Relaxed surfaces of Zr5S2 (C2/c)

Miller indices refer to the conventional cell with roughly a = 14.0 Å, b = 6.2 Å, c = 6.5 Å, beta = 97.8°. A slab's termination, or an adsorbate's site, needn't be the most stable one. Unless it was free, the lattice is the bulk crystal's, which may come from another functional.

A (510) slab (16 S and 40 Zr atoms), relaxed in RPBE:
56
Lattice="6.4994 0 0 -0.9616 16.966 0 0 0 24.2704" pbc="T T F"
S 0.709 0.231 7.124
S 1.64 10.798 7.671
S 4.158 3.622 7.773
Zr 1.886 16.04 8.132
Zr 2.07 2.16 8.241
Zr 3.012 5.911 8.203
Zr 3.837 9.497 8.163
Zr 2.818 13.057 8.393
Zr 5.241 15.036 8.438
Zr 0.785 8.491 8.523
Zr -0.233 4.884 8.587
Zr 5.461 1.56 8.767
Zr -0.512 11.775 8.809
S 4.989 7.355 9.068
S 3.205 15.123 10.169
S 1.686 5.302 10.32
Zr 2.188 10.742 10.393
Zr 3.908 3.863 10.544
Zr 2.996 0.544 10.642
Zr 0.938 14.023 10.602
Zr 2.79 7.643 10.764
Zr 5.431 9.405 10.915
Zr 0.749 3.001 10.988
Zr 5.259 16.45 11.034
Zr 4.322 13.141 11.225
Zr 5.955 6.267 11.33
S 0.008 11.757 11.465
S 5.023 1.82 11.592
S 3.167 9.686 12.678
S 0.722 16.715 12.805
Zr 2.236 5.24 12.94
Zr 2.907 15.332 13.045
Zr 1.97 12.022 13.237
Zr 0.943 8.506 13.282
Zr 2.76 2.102 13.355
Zr 5.401 3.864 13.506
Zr 5.194 10.963 13.628
Zr 4.283 7.644 13.727
Zr -0.208 14.45 13.668
Zr 6.003 0.765 13.878
S 0.006 6.205 13.95
S 4.025 13.35 14.101
S 3.202 4.152 15.203
Zr 2.73 9.947 15.503
Zr 1.242 16.698 15.461
Zr 0.906 3.016 15.747
Zr 1.925 6.623 15.683
Zr 1.988 13.436 15.832
Zr 4.411 15.416 15.877
Zr -0.379 9.347 16.03
Zr 4.354 2.01 16.107
Zr 5.179 5.595 16.067
Zr 5.343 12.433 16.138
S 4.033 7.885 16.497
S 0.051 0.708 16.6
S 0.983 11.276 17.146

A (510) slab with H added as an adsorbate (1 H, 16 S and 40 Zr atoms), relaxed in RPBE with the first 28 atoms held:
57
Lattice="6.4994 0 0 -0.9616 16.966 0 0 0 24.2704" pbc="T T F"
S 0.709 0.231 5.874
S 1.64 10.798 6.421
S 4.158 3.622 6.523
Zr 3.837 9.497 6.913
Zr 1.886 16.04 6.882
Zr 2.07 2.16 6.991
Zr 3.012 5.911 6.953
Zr 2.818 13.057 7.143
Zr 5.241 15.036 7.188
Zr -0.233 4.884 7.337
Zr 0.785 8.491 7.273
Zr 5.461 1.56 7.517
Zr -0.512 11.775 7.559
S 4.989 7.355 7.818
S 3.205 15.123 8.919
S 1.686 5.302 9.07
Zr 2.188 10.742 9.143
Zr 3.908 3.863 9.294
Zr 2.996 0.544 9.392
Zr 0.938 14.023 9.352
Zr 2.79 7.643 9.514
Zr 0.749 3.001 9.738
Zr 5.431 9.405 9.665
Zr 5.259 16.45 9.784
Zr 4.322 13.141 9.975
Zr 5.955 6.267 10.08
S 0.008 11.757 10.215
S 5.023 1.82 10.342
S 3.177 9.701 11.428
S 0.721 16.721 11.557
Zr 2.23 5.249 11.701
Zr 2.908 15.335 11.798
Zr 0.96 8.51 12.041
Zr 1.976 12.028 11.978
Zr 2.754 2.11 12.112
Zr 5.399 3.866 12.252
Zr 5.211 10.96 12.389
Zr -0.207 14.45 12.421
Zr 4.285 7.648 12.456
Zr 6 0.77 12.627
S -0.005 6.222 12.69
S 4.027 13.354 12.857
S 3.211 4.161 13.955
Zr 2.734 9.96 14.245
Zr 1.242 16.695 14.21
Zr 0.896 3.056 14.523
Zr 1.874 6.608 14.468
Zr 1.985 13.428 14.582
Zr 4.407 15.424 14.632
Zr 4.352 2 14.847
Zr 5.205 5.599 14.801
Zr -0.381 9.308 14.793
Zr 5.327 12.427 14.896
S 4 7.865 15.21
S 0.064 0.722 15.342
H 0.642 5.066 15.416
S 0.967 11.259 15.891

A (510) slab with H added as an adsorbate (1 H, 16 S and 40 Zr atoms), relaxed in RPBE with the first 28 atoms held:
57
Lattice="6.4994 0 0 -0.9616 16.966 0 0 0 24.2704" pbc="T T F"
S 0.709 0.231 5.874
S 1.64 10.798 6.421
S 4.158 3.622 6.523
Zr 3.837 9.497 6.913
Zr 1.886 16.04 6.882
Zr 2.07 2.16 6.991
Zr 3.012 5.911 6.953
Zr 2.818 13.057 7.143
Zr 5.241 15.036 7.188
Zr -0.233 4.884 7.337
Zr 0.785 8.491 7.273
Zr 5.461 1.56 7.517
Zr -0.512 11.775 7.559
S 4.989 7.355 7.818
S 3.205 15.123 8.919
S 1.686 5.302 9.07
Zr 2.188 10.742 9.143
Zr 3.908 3.863 9.294
Zr 2.996 0.544 9.392
Zr 0.938 14.023 9.352
Zr 2.79 7.643 9.514
Zr 0.749 3.001 9.738
Zr 5.431 9.405 9.665
Zr 5.259 16.45 9.784
Zr 4.322 13.141 9.975
Zr 5.955 6.267 10.08
S 0.008 11.757 10.215
S 5.023 1.82 10.342
S 3.166 9.688 11.428
S 0.73 16.704 11.55
Zr 2.226 5.236 11.69
Zr 2.919 15.342 11.821
Zr 0.941 8.505 12.028
Zr 1.96 12.024 11.986
Zr 2.762 2.098 12.1
Zr 5.399 3.867 12.247
Zr 5.191 10.963 12.39
Zr -0.206 14.462 12.442
Zr 4.28 7.642 12.477
Zr 6.019 0.778 12.612
S 0 6.207 12.703
S 4.034 13.328 12.827
S 3.204 4.145 13.941
Zr 2.728 9.931 14.242
Zr 1.253 16.697 14.208
Zr 1.923 6.623 14.432
Zr 0.905 3.022 14.487
Zr 1.988 13.428 14.58
Zr 4.428 15.429 14.694
Zr 4.359 2.002 14.847
Zr 5.173 5.581 14.818
Zr -0.382 9.328 14.78
Zr 5.369 12.443 14.919
S 4.032 7.875 15.249
S 0.06 0.707 15.334
H 3.823 13.682 15.699
S 0.977 11.253 15.887

A (510) slab with H added as an adsorbate (1 H, 16 S and 40 Zr atoms), relaxed in RPBE with the first 28 atoms held:
57
Lattice="6.4994 0 0 -0.9616 16.966 0 0 0 24.2704" pbc="T T F"
S 0.709 0.231 5.874
S 1.64 10.798 6.421
S 4.158 3.622 6.523
Zr 3.837 9.497 6.913
Zr 1.886 16.04 6.882
Zr 2.07 2.16 6.991
Zr 3.012 5.911 6.953
Zr 2.818 13.057 7.143
Zr 5.241 15.036 7.188
Zr -0.233 4.884 7.337
Zr 0.785 8.491 7.273
Zr 5.461 1.56 7.517
Zr -0.512 11.775 7.559
S 4.989 7.355 7.818
S 3.205 15.123 8.919
S 1.686 5.302 9.07
Zr 2.188 10.742 9.143
Zr 3.908 3.863 9.294
Zr 2.996 0.544 9.392
Zr 0.938 14.023 9.352
Zr 2.79 7.643 9.514
Zr 0.749 3.001 9.738
Zr 5.431 9.405 9.665
Zr 5.259 16.45 9.784
Zr 4.322 13.141 9.975
Zr 5.955 6.267 10.08
S 0.008 11.757 10.215
S 5.023 1.82 10.342
S 3.171 9.682 11.426
S 0.704 16.72 11.578
Zr 2.229 5.241 11.688
Zr 2.888 15.33 11.763
Zr 0.943 8.505 12.031
Zr 1.977 12.016 11.974
Zr 2.758 2.101 12.103
Zr 5.401 3.861 12.251
Zr 5.188 10.974 12.383
Zr -0.228 14.436 12.42
Zr 4.28 7.641 12.476
Zr 5.949 0.738 12.638
S 0.001 6.201 12.697
S 3.984 13.368 12.89
S 3.199 4.158 13.944
Zr 1.271 16.681 14.215
Zr 2.721 9.941 14.267
Zr 1.913 6.629 14.435
Zr 0.909 3.011 14.486
Zr 1.883 13.453 14.601
Zr 4.373 15.421 14.667
Zr 5.174 5.599 14.818
Zr -0.391 9.336 14.769
Zr 4.374 2.037 14.862
Zr 5.231 12.406 14.925
S 4.025 7.882 15.246
S 0.065 0.7 15.345
H 2.413 15.319 15.414
S 0.921 11.29 15.879
